Relaxed structures: amorphous SiO2/HfO2 with an oxide layer of 75% Dy and 25% P

Each slab has the added oxide between SiO2 below and HfO2 above. Learned potentials melted, quenched and relaxed it. DFT then relaxed only its middle, for up to 12 steps.

A slab (Dy6Hf24O110P2Si24), relaxed in r2SCAN:
166
Lattice="10.5 0 0 0 10.5 0 0 0 30" pbc="T T F"
O 3.506 0.895 5.457
O 6.03 0.002 5.584
O 0.724 1.404 5.607
O 8.492 1.073 5.685
O 3.828 8.836 5.896
Si 4.524 10.298 6.12
Si 2.151 1.126 6.34
Si 7.138 0.727 6.53
Si 9.848 1.529 6.464
O 7.426 4.479 6.513
O 1.508 7.546 6.457
O 4.62 3.964 6.569
O 1.972 4.996 6.666
O 9.909 5.659 6.747
O 9.697 3.078 6.871
Si 2.565 8.672 6.94
O 6.497 2.115 7.1
Si 0.924 6.165 7.131
O 1.912 10.171 7.062
O 2.488 2.455 7.236
Si 6.124 3.7 7.172
Si 3.104 3.962 7.236
Si 8.919 4.444 7.219
O 7.571 10.186 7.713
O 4.598 0.019 7.758
O 9.974 0.565 7.778
O 3.237 8.404 8.415
Si 8.942 10.105 8.596
O 6.092 4.233 8.715
O 3.309 4.565 8.701
O 0.801 6.593 8.701
O 8.658 4.427 8.838
O 9.435 8.549 8.83
Si 4.135 9.627 9.043
Si 10.336 7.497 9.665
O 5.237 8.854 9.924
O 3.218 0.061 9.986
O 8.726 0.12 10.09
Si 5.814 4.866 10.156
Si 8.728 5.002 10.346
O 4.886 6.207 10.302
O 9.336 6.479 10.4
O 2.172 2.407 10.735
Dy 2.7 4.447 10.668
O 0.738 8.207 10.807
O 7.225 5.088 10.909
O 5.025 3.762 11.031
Si 4.837 7.707 11.029
Si 2.976 1.111 11.177
O 9.606 4.064 11.34
O 3.269 7.942 11.518
Si 8.788 0.554 11.607
O 4.438 1.506 11.814
O 7.445 1.486 11.845
O 10.044 1.554 11.86
Si 1.736 7.571 11.926
O 1.664 5.95 11.967
O 5.78 7.814 12.27
Si 4.654 2.972 12.447
O 2.264 0.359 12.47
Si 9.896 3.006 12.515
O 3.452 3.953 12.842
O 8.842 9.929 12.751
Si 7.238 1.952 13.37
O 1.264 8.059 13.441
O 5.943 2.954 13.523
O 0.494 3.431 13.592
O 8.592 2.911 13.655
P 2.625 0.48 14.001
Dy 2.055 5.093 14.068
O 7.222 0.683 14.346
O 3.655 1.489 14.332
Dy 5.317 7.925 14.345
O 3.192 9.512 14.334
Si 8.291 9.858 14.313
O 7.694 8.355 14.438
O 9.835 5.671 14.543
O 1.313 0.556 14.749
O 3.187 6.958 14.737
Si 2.22 8.25 14.766
O 6.289 6.099 14.963
Hf 8.251 6.562 15.315
Hf 9.764 3.826 15.391
O 3.589 4.09 15.494
O 9.302 10.149 15.493
O 5.513 9.43 15.735
Dy 5.808 4.177 15.79
O 1.158 4.355 16.055
O 8.062 4.56 16.087
O 1.639 8.497 16.281
Si 2.526 3.581 16.57
Dy 0.329 0.469 16.675
O 9.473 2.319 16.87
O 9.084 7.358 16.9
O 1.976 2.13 17.054
O 5.335 2.394 17.101
Dy 5.319 0.146 17.246
O 6.47 7.396 17.708
O 5.345 5.185 17.852
O 3.069 4.071 18.079
O 3.901 7.26 18.157
Hf 2.044 8.282 18.274
P 5.297 6.656 18.382
O 0.019 9.357 18.441
O 7.21 9.821 18.398
O 3.328 9.909 18.396
Hf 8.358 8.111 18.476
O 10.453 4.215 18.672
Hf 8.963 2.829 18.785
O 7.136 3.602 18.836
Hf 4.933 3.146 18.903
O 0.37 1.509 19.118
Hf 1.68 3.023 19.124
O 1.121 6.924 19.375
O 5.512 1.214 19.532
O 8.606 6.497 19.703
O 3.259 2.062 19.845
O 5.679 6.608 19.872
O 8.606 1.278 20.046
Hf 3.67 0.13 20.249
Hf 6.991 0.059 20.24
Hf 0.001 5.533 20.217
Hf 10.369 10.399 20.185
Hf 7.059 5.109 20.271
O 8.711 9.226 20.598
O 1.788 9.652 20.582
O 5.398 3.995 20.696
O 8.849 4.104 20.716
O 1.51 4.171 20.722
O 5.26 9.472 20.738
O 7.002 5.326 22.349
O 0.011 0.078 22.357
O 3.506 0.076 22.361
O 7.009 0.077 22.362
O 0.012 5.327 22.353
O 3.497 5.327 22.353
O 0.005 8.052 22.548
O 7.006 8.051 22.545
O 0.011 2.8 22.555
O 3.509 2.8 22.553
O 7.013 2.801 22.55
O 3.505 8.051 22.554
Hf 1.759 3.918 22.841
Hf 5.259 3.917 22.835
Hf 8.762 3.915 22.837
Hf 1.755 9.168 22.841
Hf 5.256 9.168 22.845
Hf 8.757 9.168 22.841
Hf 0.011 1.329 23.945
Hf 3.51 1.331 23.944
Hf 7.012 1.334 23.944
Hf 0.005 6.582 23.938
Hf 3.502 6.579 23.938
Hf 7.004 6.581 23.933
O 1.758 0.037 24.316
O 5.259 0.038 24.317
O 8.764 0.038 24.314
O 1.756 5.288 24.315
O 5.252 5.287 24.304
O 8.755 5.29 24.305
O 1.762 2.48 24.371
O 5.263 2.48 24.364
O 8.76 2.481 24.371
O 1.751 7.731 24.368
O 5.257 7.728 24.366
O 8.752 7.73 24.365

A slab (Dy6Hf24O110P2Si24), relaxed in r2SCAN:
166
Lattice="10.5 0 0 0 10.5 0 0 0 29" pbc="T T F"
O 4.682 3.587 5.138
O 3.889 1.062 5.223
O 5.248 6.187 5.216
O 7.399 4.626 5.25
O 4.439 8.883 5.313
O 2.062 2.992 5.575
Si 5.783 4.693 5.634
O 0.279 1.008 5.655
O 9.86 3.636 5.826
Si 3.622 2.554 5.862
O 8.658 9.953 5.911
O 9.553 6.292 5.984
Si 5.192 7.603 6.011
Si 4.602 10.347 6.02
Si 0.587 2.57 6.147
O 6.201 0.14 6.187
Si 8.778 4.847 6.151
O 6.732 8.081 6.288
O 0.325 8.695 6.422
Si 10.162 10.208 6.452
Si 7.301 9.563 6.69
Si 10.303 7.266 7.076
O 5.727 4.439 7.226
O 4.367 7.405 7.381
O 3.867 2.398 7.481
O 4.069 10.345 7.565
O 8.222 4.952 7.697
O 1.017 6.368 7.692
O 0.714 2.523 7.763
O 10.142 0.188 8.006
O 9.318 7.638 8.32
O 7.586 9.566 8.293
Si 6.739 4.906 8.384
Si 4.22 1.172 8.507
Si 10.347 1.604 8.774
Si 4.479 6.776 8.854
O 8.898 2.29 8.951
O 5.908 6.088 8.979
O 3.194 5.889 9.13
Si 1.557 6.05 9.233
Si 8.414 8.588 9.322
O 2.976 1.093 9.519
O 5.482 1.286 9.51
O 7.131 4.074 9.718
O 0.979 4.753 9.912
O 4.746 7.887 10.043
O 0.523 1.599 10.214
Si 8.233 2.984 10.22
O 1.295 7.357 10.244
O 7.534 7.403 10.213
O 8.889 9.529 10.506
Si 2.041 1.283 10.794
Si 5.713 1.906 11.016
O 7.38 1.865 11.033
O 5.03 3.391 10.958
Si 6.021 7.582 10.998
O 9.121 3.782 11.282
O 1.926 10.359 11.537
O 5.863 5.995 11.628
O 2.351 2.458 11.801
Dy 8.291 5.745 11.81
Si 0.901 7.358 11.822
Dy 0.831 3.951 11.92
Si 5.01 4.597 12.033
O 10.357 6.163 12.092
O 6.316 8.67 12.092
O 3.446 5.067 12.216
Dy 7.832 10.195 12.29
O 5.497 1.135 12.408
O 0.257 8.688 12.461
O 10.122 0.71 12.692
O 2.277 7.14 12.749
Si 0.909 10.142 12.763
O 5.699 4.037 13.358
P 2.832 5.869 13.459
O 10.172 3.238 13.835
O 7.842 6.276 13.821
O 8.043 1.454 13.887
Si 9.642 1.744 13.918
O 1.682 5.014 13.941
O 1.595 10.331 14.167
O 8.339 9.002 14.272
Hf 5.571 1.937 14.431
O 3.93 6.19 14.42
O 3.713 1.85 14.919
Si 8.277 7.462 14.885
Dy 5.896 5.48 15.2
O 10.074 1.056 15.32
O 6.368 0.559 15.583
O 9.638 7.01 15.626
Hf 8.276 0.08 15.744
Hf 2.107 1.005 15.697
O 6.243 3.361 15.722
O 6.934 7.39 15.833
Dy 0.022 4.413 15.91
O 3.269 9.873 16.276
O 1.48 2.889 16.575
O 8.696 3.927 17.057
O 8.782 9.216 17.111
O 4.388 7.884 17.212
O 0.823 5.92 17.29
O 5.503 5.65 17.354
P 3.261 8.857 17.407
O 8.296 1.19 17.493
Hf 6.94 2.709 17.496
O 1.543 0.645 17.65
Hf 10.086 7.596 17.648
O 1.793 8.39 17.722
O 5.163 1.777 17.776
Hf 6.454 7.515 17.863
O 8.358 6.74 18.035
Hf 1.658 2.517 18.598
O 6.564 9.421 18.691
O 3.083 4.033 18.82
O 3.526 9.542 18.805
Hf 8.452 10.39 19.028
Hf 5.08 0.454 19.148
O 0.361 3.92 19.114
O 6.68 3.901 19.064
Dy 8.774 4.874 19.09
Hf 1.646 5.56 19.12
Hf 4.943 5.053 19.181
O 10.134 9.127 19.18
Hf 1.375 10.068 19.293
O 0.038 1.186 19.612
O 6.373 6.588 19.636
O 10.426 6.578 19.615
O 6.929 1.236 19.695
O 3.141 1.358 19.682
O 3.38 6.475 19.652
O 1.566 0.083 21.284
O 5.067 0.082 21.288
O 8.561 0.084 21.285
O 1.556 5.332 21.288
O 5.055 5.332 21.287
O 8.55 5.334 21.29
O 1.558 2.612 21.478
O 5.06 2.61 21.485
O 8.559 2.614 21.481
O 1.56 7.861 21.482
O 5.062 7.861 21.484
O 8.561 7.862 21.483
Hf 3.309 1.498 21.768
Hf 6.81 1.498 21.771
Hf 10.309 1.499 21.763
Hf 3.31 6.748 21.768
Hf 6.809 6.747 21.772
Hf 10.309 6.748 21.77
Hf 1.556 4.083 22.871
Hf 5.056 4.085 22.873
Hf 8.556 4.084 22.875
Hf 1.563 9.336 22.87
Hf 5.064 9.335 22.874
Hf 8.563 9.335 22.871
O 3.314 0.134 23.245
O 6.815 0.131 23.247
O 10.312 0.131 23.237
O 3.305 5.383 23.245
O 6.799 5.38 23.248
O 10.302 5.38 23.244
O 3.304 2.94 23.293
O 6.808 2.937 23.299
O 10.308 2.937 23.295
O 3.311 8.191 23.293
O 6.813 8.188 23.299
O 10.313 8.189 23.298

A slab (Dy6Hf24O110P2Si24), relaxed in r2SCAN:
166
Lattice="10.5 0 0 0 10.5 0 0 0 30" pbc="T T F"
O 6.951 3.549 5.41
O 6.337 0.711 5.479
O 8.089 6.135 5.735
O 4.456 2.57 5.78
O 9.718 8.455 5.792
Si 6.037 2.273 5.921
O 1.895 8.942 5.944
O 7.079 8.586 5.962
O 0.237 0.528 6.087
Si 8.378 7.651 6.327
O 2.039 2.406 6.417
Si 7.242 4.876 6.382
Si 0.393 9.435 6.386
Si 6.135 9.835 6.401
O 3.613 6.975 6.471
O 4.548 9.423 6.451
O 5.799 5.492 6.776
Si 3.227 8.515 6.799
O 9.952 2.892 6.908
Si 0.662 1.818 6.993
Si 3.451 2.865 7.036
O 3.433 4.455 7.318
Si 4.321 5.8 7.342
O 6.229 2.314 7.519
O 8.01 4.345 7.727
O 8.595 7.397 7.915
O 6.647 10.227 7.898
O 0.296 9.447 7.999
Si 8.977 3.139 8.19
O 2.76 8.645 8.373
Si 6.831 1.205 8.519
O 3.767 2.085 8.453
O 0.946 1.65 8.604
O 8.358 1.677 8.621
O 4.397 6.359 8.838
Si 1.286 8.733 9.06
O 0.512 7.299 9.237
Si 9.33 7.374 9.391
O 9.915 3.606 9.494
O 5.907 1.206 9.842
Si 4.383 1.746 9.882
Si 0.681 2.436 9.976
O 9.047 5.952 10.125
O 1.883 3.46 10.23
O 8.696 8.568 10.293
Si 4.539 6.176 10.434
O 3.224 0.837 10.487
O 1.568 9.38 10.551
O 4.445 3.103 10.73
O 5.972 5.513 10.764
Si 9.332 4.569 10.86
O 4.397 7.654 10.963
O 0.071 1.614 11.124
O 7.931 3.763 11.175
O 3.343 5.35 11.198
Si 3.079 3.768 11.258
Si 2.567 10.275 11.504
Si 8.037 9.217 11.704
O 6.422 8.967 11.788
O 8.347 0.251 11.947
Si 6.794 4.744 11.928
O 10.309 4.261 12.049
Si 4.941 8.503 12.222
O 3.849 9.684 12.257
O 7.768 5.825 12.642
O 2.769 3.148 12.743
O 1.849 0.529 12.75
Dy 9.234 1.974 12.8
O 5.922 3.861 12.887
O 8.67 8.337 12.895
Si 8.654 6.874 13.533
O 4.763 7.729 13.614
Si 2.076 1.842 13.67
O 10.13 6.422 13.784
O 0.629 2.439 14.022
Dy 0.944 4.796 14.055
Dy 4.596 3.592 14.472
O 3.155 5.222 14.467
O 7.988 2.191 14.702
O 3.209 1.775 14.827
O 7.714 7.001 14.895
Hf 4.016 6.839 15.245
O 5.762 5.358 15.35
O 5.756 2.199 15.918
O 10.432 4.685 15.878
P 6.71 6.449 15.913
P 7.33 1.991 16.049
O 2.563 7.148 16.405
O 5.726 7.517 16.354
O 7.576 0.653 16.714
Hf 3.927 1.486 17.032
O 7.813 3.136 17.052
O 7.573 5.927 17.058
O 3.054 10.258 17.175
O 2.928 3.139 17.264
Hf 9.397 4.811 17.424
Dy 1.744 6.709 18.328
O 9.762 6.506 18.51
O 5.633 1.527 18.604
O 0.475 4.375 18.629
O 0.744 8.654 18.753
Dy 7.229 10.352 18.811
O 0.774 1.313 18.919
O 5.747 4.772 18.904
O 3.215 1.397 18.988
O 6.242 8.435 19.002
Hf 2.217 9.989 19.011
Hf 2.041 3.122 19.136
Hf 6.934 3.112 19.073
O 3.276 8.107 19.226
Dy 7.214 6.512 19.274
O 8.39 4.455 19.403
O 2.909 5.106 19.382
O 8.256 1.748 19.672
O 8.933 9.823 19.964
Hf 10.029 1.155 20.408
Hf 10.039 5.108 20.446
Hf 10.098 8.279 20.385
Hf 4.805 8.53 20.412
Hf 4.566 1.353 20.51
Hf 4.505 4.78 20.47
O 3.497 10.139 20.659
O 3.392 3.061 20.754
O 8.721 6.746 20.817
O 0.482 3.148 20.879
O 5.968 3.089 20.894
O 0.87 6.597 20.852
O 5.577 6.603 20.886
O 6.012 10.282 20.856
O 0.775 10.05 20.96
O 4.796 1.383 22.575
O 10.047 1.382 22.568
O 4.796 4.882 22.575
O 10.047 4.883 22.569
O 4.797 8.382 22.574
O 10.048 8.382 22.57
O 2.074 1.377 22.77
O 7.322 1.378 22.77
O 2.075 4.878 22.768
O 7.323 4.878 22.769
O 2.076 8.378 22.766
O 7.325 8.377 22.77
Hf 0.962 3.128 23.053
Hf 6.211 3.128 23.059
Hf 0.962 6.628 23.052
Hf 6.211 6.628 23.059
Hf 0.963 10.127 23.054
Hf 6.212 10.127 23.059
Hf 3.547 1.376 24.159
Hf 8.8 1.377 24.154
Hf 3.546 4.877 24.159
Hf 8.799 4.877 24.155
Hf 3.547 8.376 24.157
Hf 8.8 8.376 24.156
O 4.843 3.129 24.533
O 10.094 3.129 24.525
O 4.843 6.63 24.532
O 10.095 6.63 24.527
O 4.843 10.129 24.531
O 10.094 10.131 24.526
O 2.402 3.128 24.581
O 7.654 3.128 24.581
O 2.401 6.627 24.58
O 7.654 6.627 24.583
O 2.402 10.127 24.581
O 7.654 10.127 24.582

A slab (Dy6Hf24O110P2Si24), relaxed in r2SCAN:
166
Lattice="10.5 0 0 0 10.5 0 0 0 29" pbc="T T F"
O 7.549 8.555 5.032
O 9.002 6.321 5.214
O 10.416 8.448 5.169
O 5.518 10.246 5.377
O 6.22 2.295 5.564
Si 8.935 7.883 5.574
O 3.552 1.296 5.674
O 8.865 1.651 5.757
O 2.024 6.709 5.826
O 2.268 9.375 5.786
O 0.997 1.225 5.902
O 8.237 4.099 6.024
O 0.493 4.634 5.972
Si 5.123 1.172 6.054
Si 1.264 8.144 6.073
Si 6.49 9.203 6.111
Si 9.44 5.14 6.242
Si 2.34 0.419 6.308
Si 7.66 2.62 6.276
Si 10.136 1.412 6.727
Si 1.809 5.321 6.693
O 3.163 4.462 6.995
O 5.609 8.139 6.967
O 8.773 8.165 7.182
O 7.305 10.165 7.16
O 9.89 0.076 7.606
O 0.75 8.021 7.622
O 5.156 1.197 7.692
O 9.471 5.821 7.72
O 10.246 2.674 7.756
O 2.434 0.303 7.918
O 7.465 2.416 7.88
Si 8.641 9.618 7.884
O 1.423 5.681 8.246
O 5.323 3.706 8.392
Si 4.047 4.688 8.387
O 4.529 6.225 8.398
Si 0.167 6.698 8.418
Si 5.025 7.752 8.443
Si 6.013 2.256 8.589
O 3.753 8.69 8.859
Si 2.616 9.742 9.075
Si 10.369 2.781 9.355
O 6.196 7.864 9.508
O 8.351 9.382 9.455
O 1.422 2.465 9.698
O 3.256 4.329 9.761
O 10.016 4.263 9.934
O 0.071 7.205 9.93
O 9.371 1.764 10.123
O 6.13 1.972 10.142
O 1.868 9.823 10.397
Si 7.17 8.77 10.455
Si 2.379 3.337 10.7
O 6.168 10.01 10.856
Si 6.333 1 11.401
O 3.273 2.272 11.497
Si 0.288 7.17 11.537
Si 10.272 4.412 11.558
O 1.369 4.124 11.711
O 7.693 8.035 11.734
Si 9.248 1.787 11.764
O 1.865 6.862 11.988
O 7.773 1.195 12.138
O 9.907 5.9 12.056
O 9.302 3.346 12.258
O 10.393 0.996 12.448
O 10.364 8.458 12.354
Dy 1.413 10.125 12.514
O 5.38 1.362 12.634
Si 3.83 1.902 13.023
O 3.061 0.572 13.511
P 2.3 7.06 13.509
Dy 8.592 7.814 13.698
O 2.535 8.564 13.676
O 3.561 6.312 13.835
O 3.832 3.118 14.001
O 1.075 6.591 14.367
O 7.831 5.893 14.456
Dy 6.927 1.108 14.584
O 7.524 3.348 14.563
O 7.81 9.537 14.702
O 9.749 1.092 15.198
P 7.253 4.732 15.242
O 5.055 0.928 15.394
O 10.222 8.405 15.491
Dy 3.744 9.739 15.524
O 5.768 5.008 15.573
O 0.366 3.966 15.738
Hf 4.115 6.332 15.92
Si 0.868 7.313 15.943
Hf 9.376 2.86 16.007
O 5.24 8.065 16.078
Dy 3.702 2.632 16.152
O 2.443 7.711 16.185
Hf 9.077 10.03 16.277
O 2.905 4.864 16.4
O 2.505 0.634 16.517
O 7.977 4.493 16.596
O 7.708 1.138 16.683
O 0.272 6.404 17.138
O 5.382 2.957 17.538
Hf 1.282 4.479 17.616
O 10.198 2.593 17.818
O 10.445 10.207 17.765
O 2.337 2.859 17.92
O 4.845 6.31 17.858
O 5.366 10.057 17.922
Hf 6.243 8.096 17.975
O 8.122 9.027 17.98
Hf 1.428 1.117 18.137
Hf 6.234 4.695 18.303
Hf 6.402 1.386 18.379
O 7.42 6.426 18.409
O 7.477 3.317 19.012
O 2.208 5.468 19.067
Dy 9.48 6.473 19.182
O 3.081 8.226 19.242
O 2.611 0.519 19.469
O 8.073 0.933 19.468
Hf 9.415 9.923 19.513
Hf 9.24 2.718 19.635
O 10.259 4.514 19.644
Hf 3.744 6.436 19.631
Hf 4.134 9.88 19.621
O 5.588 8.163 19.892
O 5.407 1.038 20.045
O 0.078 1.116 19.989
O 5.319 4.903 19.99
O 10.345 8.219 20.001
O 4.129 2.901 21.673
O 9.381 2.904 21.663
O 4.13 6.398 21.673
O 9.381 6.397 21.663
O 4.134 9.898 21.671
O 9.384 9.896 21.663
O 1.409 2.893 21.865
O 6.656 2.897 21.868
O 1.409 6.393 21.867
O 6.658 6.396 21.869
O 1.411 9.893 21.862
O 6.659 9.896 21.864
Hf 0.299 1.142 22.147
Hf 0.298 8.142 22.148
Hf 5.546 1.145 22.157
Hf 0.295 4.643 22.15
Hf 5.544 4.647 22.158
Hf 5.547 8.146 22.156
Hf 8.135 9.894 23.249
Hf 2.879 2.892 23.257
Hf 8.133 2.896 23.251
Hf 2.881 6.392 23.257
Hf 8.135 6.394 23.252
Hf 2.881 9.892 23.254
O 4.177 1.146 23.628
O 9.429 1.148 23.617
O 4.174 4.647 23.631
O 9.427 4.648 23.624
O 4.176 8.145 23.628
O 9.429 8.144 23.619
O 1.734 1.141 23.678
O 6.989 1.145 23.678
O 1.733 4.64 23.68
O 6.987 4.646 23.681
O 1.734 8.144 23.679
O 6.988 8.147 23.679

A slab (Dy6Hf24O110P2Si24), relaxed in r2SCAN:
166
Lattice="10.5 0 0 0 10.5 0 0 0 29" pbc="T T F"
O 5.884 4.93 5.183
O 6.747 2.186 5.269
O 7.482 9.965 5.335
O 4.007 6.961 5.468
O 6.456 7.503 5.481
O 4.28 2.982 5.632
O 2.08 8.963 5.676
O 2.395 1.121 5.751
Si 5.82 3.424 5.839
O 1.711 3.65 5.835
O 1.597 6.34 5.805
Si 5.43 6.338 5.911
Si 7.099 0.85 6.136
Si 7.484 8.54 6.147
Si 2.645 7.499 6.157
O 8.898 7.745 6.194
Si 2.865 2.581 6.272
O 9.919 5.189 6.255
Si 1.023 4.974 6.446
Si 1.762 10.338 6.506
O 0.201 0.15 6.835
O 5.765 0.5 7.035
Si 9.241 6.435 7.084
O 8.332 1.097 7.156
O 6.34 3.605 7.38
O 5.428 6.012 7.526
O 7.07 8.876 7.695
O 7.943 5.783 7.775
O 2.886 7.628 7.762
O 3.097 2.569 7.871
O 2.472 10.2 7.95
Si 9.657 0.679 7.966
O 1.308 4.886 8.048
Si 6.574 5.019 8.163
O 10.321 6.966 8.205
Si 6.027 9.979 8.286
Si 3.154 8.936 8.684
O 10.076 2.051 8.76
O 4.735 9.194 8.814
O 9.439 10.072 9.133
Si 0.485 5.764 9.173
Si 3.104 3.312 9.278
O 3.726 4.849 9.427
O 6.566 0.268 9.577
O 6.429 4.826 9.768
O 9.833 4.868 9.804
O 1.691 3.131 10.048
Si 0.449 2.101 10.128
O 4.482 2.738 10.064
O 8.55 7.809 10.22
O 2.519 8.907 10.184
O 1.25 0.706 10.312
Si 4.972 4.281 10.344
O 1.437 6.332 10.368
Si 9.126 9.232 10.505
Dy 8.394 5.873 11.02
Si 1.532 9.82 11.071
Si 6.735 0.375 11.189
O 0.073 9.132 11.376
O 7.249 1.889 11.523
O 10.03 2.174 11.529
O 8.095 10.016 11.509
O 4.97 4.741 11.879
O 5.4 0.073 12.049
Si 1.501 5.966 11.969
O 2.334 4.558 12.162
Si 8.511 2.534 12.269
O 8.273 4.091 12.258
O 10.466 5.93 12.495
O 2.132 10.237 12.544
O 3.906 2.486 12.623
Si 3.763 4.085 12.779
O 2.294 7.036 12.944
O 7.887 6.524 13.059
Hf 3.879 0.684 13.262
Dy 0.471 1.464 13.692
O 8.837 2.201 13.833
Dy 9.219 4.873 14.133
O 5.484 7.439 14.106
Dy 0.689 8.038 14.059
Si 7.038 7.198 14.223
O 3.868 4.502 14.321
O 7.78 8.707 14.36
O 9.931 10.003 14.407
O 0.662 3.474 14.547
O 2.441 1.529 14.56
O 4.994 0.561 14.974
Dy 3.694 6.859 15.12
O 10.283 6.471 15.213
P 8.685 9.589 15.229
O 2.309 8.556 15.435
Hf 2.432 3.454 15.507
O 7.362 6.163 15.47
O 7.882 0.263 15.786
O 2.187 5.46 15.881
P 4.68 1.102 16.368
O 4.216 2.555 16.361
O 9.065 4.304 16.45
O 9.091 8.784 16.466
Dy 8.005 2.329 16.749
Hf 0.414 5.519 16.803
O 3.722 0.204 17.161
O 5.952 0.995 17.308
O 1.352 3.606 17.308
O 4.101 7.485 17.277
Hf 7.58 5.716 17.397
O 1.05 10.428 17.416
O 6.651 3.897 17.51
Hf 2.433 8.961 17.485
O 1.149 7.335 17.59
O 6.849 7.685 17.7
Hf 7.818 9.578 17.968
O 8.829 0.946 18.206
O 9.322 6.185 18.2
O 3.762 4.824 18.656
Hf 5.198 7.616 18.918
Hf 0.111 0.35 19.052
Hf 2.154 3.756 19.117
Hf 5.37 3.795 19.116
Hf 4.799 0.569 19.223
O 3.775 2.3 19.239
Hf 0.033 7.402 19.236
O 9.212 9.015 19.156
O 3.854 9.198 19.16
O 6.303 5.705 19.416
O 6.369 9.405 19.461
O 1.106 2.02 19.637
O 1.167 5.535 19.608
O 1.214 9.088 19.618
O 6.306 2.016 19.674
O 5.152 0.368 21.264
O 10.401 0.371 21.262
O 5.148 3.857 21.266
O 10.397 3.858 21.273
O 5.15 7.358 21.26
O 10.399 7.357 21.262
O 2.426 0.361 21.453
O 7.676 0.364 21.461
O 2.422 3.857 21.466
O 7.673 3.861 21.47
O 2.422 7.355 21.451
O 7.673 7.362 21.457
Hf 6.558 5.61 21.749
Hf 1.31 9.108 21.739
Hf 6.56 9.113 21.748
Hf 1.306 2.108 21.752
Hf 6.557 2.112 21.754
Hf 1.305 5.605 21.752
Hf 3.892 0.358 22.844
Hf 9.145 0.362 22.847
Hf 3.893 3.856 22.849
Hf 3.89 7.355 22.839
Hf 9.142 7.361 22.845
Hf 9.141 3.86 22.856
O 5.181 2.11 23.224
O 10.434 2.108 23.226
O 5.181 5.609 23.216
O 10.432 5.613 23.223
O 5.181 9.109 23.211
O 10.433 9.113 23.207
O 2.742 2.104 23.278
O 7.994 2.111 23.283
O 2.743 5.611 23.275
O 7.992 5.616 23.277
O 2.743 9.106 23.265
O 7.994 9.111 23.276
